Relaxed surfaces of Al7P2As3S3 (Pmc21)

Miller indices refer to the conventional cell with roughly a = 15.4 Å, b = 6.8 Å, c = 6.4 Å. A slab's termination, or an adsorbate's site, needn't be the most stable one. Unless it was free, the lattice is the bulk crystal's, which may come from another functional.

A (100) slab (14 Al, 6 As, 4 P and 6 S atoms), relaxed in r2SCAN+rVV10 with the first 12 atoms held:
30
Lattice="6.369 0 0 0 6.7504 0 0 0 27.4983" pbc="T T F"
P 0.82 1.109 12.454
Al 3.198 1.117 12.457
Al 0.014 5.633 12.457
P 4.004 5.641 12.454
Al 0.081 2.201 14.431
Al 3.265 4.55 14.431
As 4.019 2.236 14.456
As 0.834 4.514 14.456
As 0.838 1.145 16.496
Al 3.258 1.153 16.496
Al 0.074 5.597 16.496
As 4.022 5.606 16.496
S 3.647 2.163 6.452
S 0.463 4.588 6.452
Al 5.264 3.343 7.36
Al 2.08 3.408 7.36
S 0.48 1.893 8.493
S 3.664 4.857 8.493
Al 6.368 2.36 10.579
Al 3.184 4.39 10.579
S 4.029 2.244 10.696
S 0.845 4.506 10.696
As 4.024 2.242 18.549
As 0.84 4.509 18.549
Al 0.1 2.186 18.612
Al 3.285 4.564 18.612
Al 2.927 0.723 20.072
Al 6.111 6.027 20.072
P 0.773 1.235 20.654
P 3.957 5.515 20.654

A (110) slab (28 Al, 12 As, 8 P and 12 S atoms), relaxed in r2SCAN+rVV10 with the first 22 atoms held:
60
Lattice="6.369 0 0 0 16.7872 0 0 0 25.837" pbc="T T F"
As 0.838 7.497 10.876
Al 3.258 7.5 10.884
Al 0.081 9.812 11.013
As 4.019 9.804 11.055
Al 3.149 14.238 11.526
S 0.818 14.166 11.554
S 3.917 16.275 11.752
P 0.82 3.782 12.469
Al 3.198 3.787 12.475
Al 0.081 6.031 12.674
As 4.019 6.067 12.696
As 0.834 10.72 13.141
Al 3.265 10.756 13.163
Al 0.014 13 13.362
P 4.004 13.006 13.368
S 0.732 0.512 14.085
Al 6.334 2.549 14.311
S 4.002 2.621 14.283
As 0.834 6.983 14.782
Al 3.265 6.975 14.824
Al 0.074 9.287 14.953
As 4.022 9.291 14.961
As 0.764 7.854 6.687
P 3.973 10.353 7.086
Al 2.972 8.307 7.429
Al 6.143 9.818 7.599
S 0.646 14.71 8.035
S 3.989 0.226 8.054
As 0.718 4.179 8.288
Al 0.184 6.528 8.687
As 4.07 6.562 8.728
Al 5.931 16.426 8.793
Al 2.926 4.452 9.034
Al 3.244 11.135 9.167
P 0.844 11.157 9.208
S 3.993 13.274 9.598
Al 6.319 13.314 9.582
Al 3.159 0.712 10.057
S 0.823 0.889 10.165
Al 0.035 3.051 10.33
P 4.002 2.926 10.448
P 0.818 13.861 15.389
Al 3.22 13.737 15.507
S 4.008 15.898 15.672
Al 6.343 16.076 15.78
S 0.808 3.513 16.239
Al 3.135 3.474 16.255
P 4.028 5.631 16.629
Al 0.06 5.652 16.67
Al 6.11 12.335 16.803
Al 2.746 0.362 17.044
As 0.885 10.225 17.109
Al 3.368 10.259 17.15
As 3.903 12.609 17.549
S 3.831 2.077 17.802
S 0.804 16.561 17.783
Al 2.959 6.97 18.238
Al 6.156 8.48 18.408
P 0.788 6.434 18.751
As 3.949 8.933 19.15

A (010) slab (28 Al, 12 As, 8 P and 12 S atoms), relaxed in r2SCAN+rVV10:
60
Lattice="6.369 0 0 0 15.3702 0 0 0 25.2022" pbc="T T F"
As 0.722 7.685 6.573
P 0.762 3.663 6.802
P 0.762 11.708 6.802
S 0.666 0 7.172
Al 2.901 7.685 7.39
Al 2.888 3.681 7.531
Al 2.888 11.69 7.531
Al 0.213 5.672 7.9
Al 0.213 9.698 7.9
As 4.1 5.689 8.032
As 4.1 9.681 8.032
Al 0.047 1.872 8.145
Al 0.047 13.498 8.145
S 4.018 1.87 8.236
S 4.018 13.5 8.236
S 0.851 1.854 10.34
As 0.872 5.676 10.288
As 0.872 9.694 10.288
S 0.851 13.516 10.34
Al 3.179 1.762 10.398
Al 3.307 5.643 10.394
Al 3.307 9.727 10.394
Al 3.179 13.608 10.398
S 3.952 0 11.431
Al 0.144 7.685 11.43
Al 0.075 3.695 11.463
P 4.057 3.681 11.504
As 4.087 7.685 11.466
Al 0.075 11.675 11.463
P 4.057 11.689 11.504
P 0.872 3.681 13.698
Al 3.26 3.695 13.74
As 0.903 7.685 13.736
P 0.872 11.689 13.698
Al 3.26 11.675 13.74
S 0.768 0 13.771
Al 3.328 7.685 13.772
Al 6.363 1.762 14.804
Al 0.122 5.643 14.808
Al 0.122 9.727 14.808
Al 6.363 13.608 14.804
S 4.035 1.854 14.862
As 4.057 5.676 14.914
As 4.057 9.694 14.914
S 4.035 13.516 14.862
S 0.834 1.87 16.966
S 0.834 13.5 16.966
Al 3.232 1.872 17.057
Al 3.232 13.498 17.057
As 0.915 5.689 17.17
As 0.915 9.681 17.17
Al 3.398 5.672 17.302
Al 3.398 9.698 17.302
Al 6.073 3.681 17.671
Al 6.073 11.69 17.671
Al 6.085 7.685 17.812
S 3.851 0 18.03
P 3.946 3.663 18.4
P 3.946 11.708 18.4
As 3.906 7.685 18.629

A (210) slab (42 Al, 18 As, 12 P and 18 S atoms), relaxed in r2SCAN+rVV10 with the first 38 atoms held:
90
Lattice="6.369 0 0 0 20.4577 0 0 0 28.5536" pbc="T T F"
S 0.818 13.092 11.232
Al 3.149 13.152 11.183
As 0.834 2.765 11.407
Al 3.265 2.77 11.45
Al 0.081 8.778 12.032
As 4.019 8.783 12.075
S 4.002 18.913 12.249
Al 6.334 18.854 12.299
As 0.838 6.529 12.601
Al 3.258 6.535 12.607
S 0.732 16.843 12.698
Al 0.014 12.526 13.308
P 4.004 12.534 13.312
Al 0.014 2.002 13.567
P 4.004 2.005 13.575
As 0.834 10.286 13.786
Al 3.265 10.328 13.796
S 0.818 20.329 13.861
Al 3.149 20.272 13.913
Al 6.334 16.188 14.64
S 4.002 16.132 14.693
Al 0.081 5.675 14.757
As 4.019 5.717 14.768
P 0.82 13.998 14.979
Al 3.198 14.001 14.986
P 0.82 3.469 15.242
Al 3.198 3.476 15.246
Al 0.074 9.468 15.946
S 3.917 19.617 15.856
As 4.022 9.473 15.953
S 0.818 17.547 16.304
Al 3.149 17.607 16.255
As 0.834 7.22 16.479
Al 3.265 7.225 16.522
Al 0.081 13.233 17.103
As 4.019 13.238 17.146
S 4.002 2.911 17.321
Al 6.334 2.851 17.37
As 3.901 4.357 6.727
S 3.893 14.871 6.78
As 0.743 1.771 7.304
Al 6.102 3.926 7.488
S 0.407 12.664 7.769
Al 2.953 2.472 7.852
P 3.899 8.074 8.048
Al 5.474 14.391 8.199
P 3.862 18.212 8.33
Al 3.057 16.01 8.453
S 0.737 16.074 8.509
Al 3.33 5.85 8.597
As 0.852 5.756 8.652
Al 6.04 7.854 8.703
Al 6.013 17.937 8.952
Al 0.076 1.262 9.601
Al 6.272 11.661 9.61
As 3.994 1.271 9.683
S 3.946 11.555 9.704
Al 3.216 9.38 9.856
P 0.823 9.494 9.898
Al 3.186 19.453 10.138
S 4.152 14.948 10.247
P 0.794 19.531 10.196
Al 0.062 5.006 10.884
As 4.002 5.029 10.851
As 0.817 10.973 17.703
Al 3.247 10.996 17.669
S 0.968 1.055 18.306
P 3.979 16.93 18.358
Al 0.002 17.008 18.416
P 4.008 6.509 18.655
Al 0.031 6.623 18.698
S 0.761 4.448 18.849
Al 3.087 4.342 18.943
As 0.81 14.732 18.871
Al 3.261 14.741 18.953
Al 2.829 18.524 19.601
Al 2.856 8.148 19.851
As 4.036 10.247 19.901
Al 0.145 10.153 19.957
S 3.922 20.386 20.045
Al 6.242 20.451 20.1
P 0.678 18.249 20.224
Al 2.29 1.612 20.354
P 0.715 7.928 20.505
Al 6.138 13.53 20.701
S 3.592 3.339 20.785
Al 2.918 12.077 21.065
As 3.927 14.232 21.25
S 0.709 1.132 21.774
As 0.716 11.646 21.827
